Relaxed structures from a DFT study of a free-standing (110) film of 8 cation layers cut from monoclinic (P21/c) ZrO2; with 1 × (O added as a peroxide) on each face per 39 Å² cell

They can include metastable forms, forms that only their symmetry keeps from distorting, and reference structures, such as a clean host or a free molecule. Many lattices were held, and may come from another functional. Learned potentials proposed many of the starting structures, and made any amorphous part.

A film (34 O and 16 Zr atoms), relaxed in r2SCAN+rVV10:
50
Lattice="5.2913 0 0 -0.8144 7.2829 0 0 0 27.8" pbc="T T F"
O 2.832 2.847 6.994
O 2.861 1.392 7.186
O 0.135 2.176 7.517
O -0.037 6.024 7.525
Zr 4.461 4.064 7.769
Zr 4.694 0.3 7.903
O 2.801 5.752 7.88
Zr 1.872 2.288 8.953
O 0.841 4.066 8.99
Zr 1.296 6.046 9.209
O 3.575 3.493 9.411
O 0.776 0.477 9.472
O 3.425 0.52 9.548
O -0.288 5.544 11.002
O 2.381 5.607 10.988
O 1.959 2.626 11.086
Zr 4.624 0.022 11.268
Zr 3.713 3.859 11.451
O 4.626 2.048 11.687
O 1.074 0.298 12.456
Zr 1.126 5.752 12.727
Zr 1.086 2.316 12.893
O 2.901 6.972 13.05
O 2.499 4.017 13.197
O -0.148 4.081 13.153
O 5 1.793 14.647
O 2.354 1.856 14.603
O 1.138 6.184 14.749
Zr 3.765 3.558 14.907
Zr 3.727 0.121 15.072
O 3.779 5.576 15.344
O 0.228 3.825 16.112
Zr 1.14 2.014 16.349
Zr 0.232 5.85 16.531
O 2.896 3.245 16.714
O 2.474 0.265 16.812
O 5.144 0.328 16.798
O 1.433 5.353 18.25
O 4.083 5.395 18.327
O 1.284 2.378 18.389
Zr 2.75 7.109 18.589
O 4.019 1.806 18.809
Zr 2.987 3.583 18.847
O 2.058 0.12 19.919
Zr 0.165 5.573 19.896
Zr 0.397 1.807 20.031
O 4.725 3.696 20.283
O 4.081 7.131 20.273
O 1.998 4.48 20.612
O 2.028 3.025 20.806

A film (34 O and 16 Zr atoms), relaxed in r2SCAN+rVV10:
50
Lattice="5.2913 0 0 -0.8144 7.2829 0 0 0 27.9" pbc="T T F"
O 2.811 4.743 7.012
O 0.548 2.043 7.503
O 3.334 1.977 7.488
O 2.53 5.962 7.741
Zr 4.566 3.791 7.755
O -0.246 5.933 7.787
Zr 4.678 0.402 7.982
Zr 1.992 2.253 9.043
O 0.906 4.009 9.068
Zr 1.124 6.007 9.361
O 3.606 3.613 9.465
O 3.35 0.441 9.59
O 0.713 0.519 9.605
O -0.278 5.565 11.074
O 2.374 5.61 11.09
O 2.045 2.586 11.196
Zr 4.606 0.034 11.345
Zr 3.72 3.867 11.52
O 4.667 2.063 11.724
O 1.046 0.291 12.565
Zr 1.14 5.765 12.829
Zr 1.101 2.319 12.969
O 2.886 7.016 13.134
O -0.136 4.086 13.219
O 2.51 4.031 13.286
O 5.007 1.815 14.731
O 2.361 1.869 14.689
O 1.168 6.184 14.849
Zr 3.775 3.577 14.989
Zr 3.739 0.142 15.162
O 3.806 5.6 15.41
O 0.231 3.842 16.205
Zr 1.15 2.036 16.432
Zr 0.242 5.869 16.62
O 2.899 3.274 16.794
O 2.486 0.287 16.9
O 5.156 0.347 16.882
O 1.441 5.374 18.34
O 4.09 5.418 18.414
O 1.296 2.396 18.474
Zr 2.756 7.132 18.679
O 4.028 1.829 18.891
Zr 2.995 3.606 18.931
O 2.069 0.14 20.013
Zr 0.174 5.595 19.984
Zr 0.406 1.83 20.114
O 4.734 3.718 20.367
O 4.091 7.155 20.359
O 2.008 4.503 20.699
O 2.038 3.047 20.888

A film (34 O and 16 Zr atoms), relaxed in r2SCAN+rVV10:
50
Lattice="5.2913 0 0 -0.8144 7.2829 0 0 0 27.8" pbc="T T F"
O 2.319 6.531 7.022
O 0.509 2.092 7.398
O 3.287 2.09 7.402
O 2.479 5.221 7.668
O -0.327 5.853 7.672
Zr 4.669 0.432 7.816
Zr 4.535 3.788 7.765
Zr 1.962 2.197 8.998
O 0.792 3.912 9.102
Zr 1.183 5.955 9.158
O 0.764 0.462 9.441
O 3.518 3.601 9.404
O 3.413 0.405 9.466
O -0.269 5.55 10.957
O 2.371 5.587 10.954
O 2.095 2.502 11.128
Zr 4.628 0.004 11.216
Zr 3.739 3.848 11.442
O 4.717 2.052 11.571
O 1.032 0.263 12.478
Zr 1.146 5.752 12.692
Zr 1.106 2.292 12.871
O 2.88 7.01 12.998
O -0.123 4.063 13.112
O 2.52 4.015 13.176
O 2.366 1.85 14.584
O 5.008 1.795 14.62
O 1.186 6.152 14.731
Zr 3.78 3.557 14.885
Zr 3.745 0.115 15.037
O 3.823 5.582 15.285
O 0.233 3.818 16.099
Zr 1.155 2.014 16.324
Zr 0.255 5.849 16.5
O 2.901 3.26 16.685
O 2.496 0.265 16.781
O 5.165 0.323 16.766
O 1.451 5.354 18.223
O 4.099 5.397 18.298
O 1.307 2.372 18.363
Zr 2.767 7.111 18.559
O 4.039 1.808 18.774
Zr 3.005 3.585 18.82
O 2.078 0.12 19.893
Zr 0.183 5.575 19.866
Zr 0.415 1.807 20.001
O 4.743 3.697 20.249
O 4.099 7.133 20.242
O 2.015 4.48 20.583
O 2.045 3.025 20.778
